Relaxed structures from a DFT study of one Zn atom on free-standing monolayer 1H-MoSe2 with one Mo vacancy

They can include metastable forms and reference structures, such as a clean host or a free molecule. Learned potentials proposed many of the starting structures, and made any amorphous part.

A slab (Mo26Se54Zn), relaxed in r2SCAN+rVV10:
81
Lattice="14.8664 8.5831 0 -14.8664 8.5831 0 0 0 17" pbc="T T F"
Se -3.25 1.89 6.738
Se -4.952 4.764 6.74
Se -1.652 4.844 6.739
Se 6.583 7.62 6.747
Se 9.826 7.588 6.709
Se 8.263 10.488 6.734
Se -3.351 13.295 6.732
Se -1.775 16.115 6.727
Se 0.012 1.989 6.849
Se -8.264 4.77 6.768
Se 1.667 4.808 6.771
Se 4.94 4.753 6.773
Se -9.931 7.627 6.804
Se -6.62 7.62 6.759
Se -3.311 7.644 6.751
Se 3.302 7.647 6.758
Se 0.004 7.656 6.761
Se -11.587 10.468 6.844
Se -8.285 10.477 6.777
Se -4.983 10.473 6.751
Se -1.651 10.495 6.758
Se 1.655 10.504 6.768
Se 4.958 10.498 6.756
Se -6.644 13.324 6.751
Se 0.018 13.366 6.801
Se 3.304 13.361 6.794
Se 1.553 16.257 6.961
Mo 11.489 8.495 8.339
Mo -1.625 2.973 8.397
Mo -6.596 5.71 8.414
Mo -3.313 5.739 8.407
Mo 6.593 5.717 8.416
Mo 0.002 5.76 8.426
Mo 3.312 5.758 8.43
Mo -8.249 8.569 8.438
Mo -4.967 8.576 8.414
Mo -1.658 8.594 8.415
Mo 1.656 8.6 8.423
Mo 4.955 8.591 8.413
Mo 8.239 8.578 8.395
Mo -6.624 11.428 8.421
Mo -3.333 11.415 8.412
Mo -0.003 11.438 8.432
Mo 3.319 11.437 8.431
Mo 6.622 11.435 8.41
Mo 9.926 11.43 8.382
Mo -1.725 14.216 8.41
Mo -4.99 14.281 8.397
Mo 4.956 2.861 8.456
Mo 1.689 2.97 8.485
Mo -11.503 8.564 8.528
Mo 1.693 14.251 8.507
Mo 4.966 14.296 8.453
Zn -14.75 8.625 8.856
Se 11.614 10.443 9.998
Se 3.311 1.929 10.139
Se -4.943 4.739 10.061
Se -1.667 4.83 10.084
Se 4.957 4.785 10.093
Se 8.24 4.758 10.071
Se 1.668 4.867 10.118
Se -9.841 7.603 10.139
Se -6.591 7.608 10.082
Se -3.312 7.636 10.071
Se 6.603 7.631 10.067
Se 9.875 7.608 10.05
Se -0.005 7.662 10.081
Se 3.311 7.66 10.086
Se -8.252 10.481 10.099
Se -4.974 10.473 10.079
Se -1.668 10.487 10.08
Se 1.655 10.494 10.09
Se 4.979 10.484 10.079
Se 8.286 10.484 10.057
Se -3.363 13.307 10.078
Se -0.033 13.339 10.099
Se 3.351 13.299 10.13
Se 6.637 13.329 10.081
Se -1.755 16.138 10.059
Se 0.006 2.118 10.186
Se 1.829 16.1 10.291

A slab (Mo26Se54Zn), relaxed in r2SCAN+rVV10:
81
Lattice="14.8664 8.5831 0 -14.8664 8.5831 0 0 0 17" pbc="T T F"
Se -8.235 4.758 6.842
Se -4.946 4.769 6.843
Se -1.655 4.792 6.837
Se 1.653 4.794 6.836
Se 4.944 4.77 6.842
Se 8.233 4.758 6.842
Se -13.087 7.579 6.824
Se -9.844 7.614 6.828
Se -6.583 7.623 6.838
Se -3.294 7.64 6.841
Se -0.001 7.644 6.847
Se 3.292 7.64 6.84
Se 6.582 7.623 6.838
Se 9.844 7.615 6.831
Se 13.093 7.583 6.832
Se -8.259 10.488 6.842
Se -4.962 10.483 6.843
Se -1.646 10.506 6.838
Se 1.643 10.507 6.839
Se 4.96 10.484 6.843
Se 8.256 10.488 6.842
Se -3.357 13.319 6.829
Se 3.356 13.318 6.828
Se -0.001 1.94 6.851
Se 3.301 1.906 6.854
Se 11.562 10.489 6.855
Se -0.002 13.412 6.865
Mo -4.962 2.864 8.504
Mo -1.672 2.915 8.509
Mo 1.668 2.917 8.508
Mo 4.959 2.865 8.503
Mo -9.88 5.709 8.5
Mo -6.591 5.72 8.502
Mo -3.3 5.739 8.503
Mo -0.001 5.734 8.504
Mo 3.299 5.739 8.503
Mo 6.589 5.72 8.502
Mo 9.877 5.709 8.502
Mo -11.453 8.57 8.5
Mo -8.222 8.577 8.502
Mo -4.946 8.58 8.502
Mo -1.651 8.602 8.502
Mo 1.649 8.602 8.502
Mo 4.944 8.581 8.502
Mo 8.22 8.577 8.502
Mo 11.453 8.571 8.504
Mo -6.615 11.438 8.502
Mo -3.312 11.435 8.501
Mo 3.31 11.435 8.501
Mo 6.613 11.438 8.502
Mo -0.002 11.465 8.499
Mo -1.759 14.288 8.498
Mo 1.757 14.286 8.494
Zn 0.003 17.099 8.511
Se 0 13.415 10.128
Se -0.001 1.959 10.176
Se -8.237 4.759 10.161
Se -4.947 4.77 10.164
Se -1.657 4.798 10.173
Se 1.655 4.798 10.173
Se 4.944 4.77 10.163
Se 8.234 4.758 10.162
Se -13.096 7.584 10.166
Se -9.846 7.614 10.173
Se -6.584 7.624 10.166
Se -3.294 7.641 10.164
Se -0.001 7.646 10.158
Se 3.292 7.642 10.164
Se 6.581 7.623 10.166
Se 9.843 7.614 10.174
Se 13.093 7.583 10.172
Se -11.562 10.485 10.153
Se -8.258 10.488 10.163
Se -4.961 10.484 10.161
Se -1.645 10.508 10.163
Se 1.642 10.509 10.162
Se 4.958 10.485 10.161
Se 8.254 10.487 10.164
Se 11.559 10.488 10.156
Se -3.354 13.321 10.172
Se 3.351 13.322 10.17
